Relaxed structures from a DFT study of the fcc Ir(111) / 3.5 C atoms per nm² / fcc Ir(111) junction

They can include metastable forms and reference structures, such as a clean host or a free molecule. Learned potentials proposed many of the starting structures, and made any amorphous part.

One of the parted halves (Ir54), relaxed in r2SCAN with the first 18 atoms held:
54
Lattice="8.1564 0 0 -4.0782 7.0637 0 0 0 34" pbc="T T F"
Ir 0 1.57 6.5
Ir 2.719 1.57 6.5
Ir 5.438 1.57 6.5
Ir -1.359 3.924 6.5
Ir 1.359 3.924 6.5
Ir 4.078 3.924 6.5
Ir -2.719 6.279 6.5
Ir 0 6.279 6.5
Ir 2.719 6.279 6.5
Ir 1.359 0.785 8.72
Ir 4.078 0.785 8.72
Ir 6.797 0.785 8.72
Ir 0 3.139 8.72
Ir 2.719 3.139 8.72
Ir 5.438 3.139 8.72
Ir -1.359 5.494 8.72
Ir 1.359 5.494 8.72
Ir 4.078 5.494 8.72
Ir 0.001 0.001 10.92
Ir 2.72 0.001 10.92
Ir 5.438 0 10.92
Ir -1.359 2.355 10.92
Ir 1.36 2.355 10.92
Ir 4.079 2.355 10.92
Ir -2.718 4.71 10.92
Ir 0.001 4.71 10.92
Ir 2.72 4.709 10.92
Ir 0 1.57 13.154
Ir 2.719 1.57 13.154
Ir 5.438 1.57 13.154
Ir -1.359 3.924 13.154
Ir 1.36 3.924 13.154
Ir 4.078 3.924 13.154
Ir -2.719 6.279 13.154
Ir 0 6.279 13.154
Ir 2.719 6.279 13.154
Ir 1.36 0.785 15.363
Ir 4.079 0.785 15.363
Ir 6.797 0.785 15.363
Ir 0 3.139 15.363
Ir 2.719 3.14 15.363
Ir 5.438 3.14 15.363
Ir -1.359 5.494 15.363
Ir 1.36 5.494 15.363
Ir 4.079 5.494 15.363
Ir 0.001 0 17.532
Ir 2.719 0 17.532
Ir 5.438 0 17.532
Ir -1.359 2.355 17.532
Ir 1.36 2.355 17.532
Ir 4.079 2.355 17.532
Ir -2.718 4.709 17.532
Ir 0.001 4.709 17.532
Ir 2.72 4.709 17.532

One of the parted halves (C2Ir35), relaxed in r2SCAN with the first 18 atoms held:
37
Lattice="8.1564 0 0 -4.0782 7.0637 0 0 0 34" pbc="T T F"
Ir 1.367 2.299 24.251
Ir 4.086 2.299 24.251
Ir 6.805 2.299 24.251
Ir 0.008 4.653 24.251
Ir 2.727 4.653 24.251
Ir 5.446 4.653 24.251
Ir -1.351 7.008 24.251
Ir 1.367 7.008 24.251
Ir 4.086 7.008 24.251
Ir 0.008 1.514 26.471
Ir 2.727 1.514 26.471
Ir 5.446 1.514 26.471
Ir -1.351 3.868 26.471
Ir 1.367 3.868 26.471
Ir 4.086 3.868 26.471
Ir -2.711 6.223 26.471
Ir 0.008 6.223 26.471
Ir 2.727 6.223 26.471
C -0.159 2.974 18.81
C 2.901 2.975 18.81
Ir 1.371 3.87 19.729
Ir -0.036 1.399 19.866
Ir 2.778 1.399 19.866
Ir -1.411 3.931 19.861
Ir 4.153 3.93 19.86
Ir -2.708 6.222 19.866
Ir 0.052 6.236 19.921
Ir 2.684 6.24 19.92
Ir 1.369 0.748 22.052
Ir 4.115 0.745 22.057
Ir 6.781 0.744 22.056
Ir 0.006 3.073 22.086
Ir 2.731 3.074 22.086
Ir 5.447 3.059 22.05
Ir -1.349 5.438 22.085
Ir 1.371 5.421 22.055
Ir 4.09 5.438 22.084
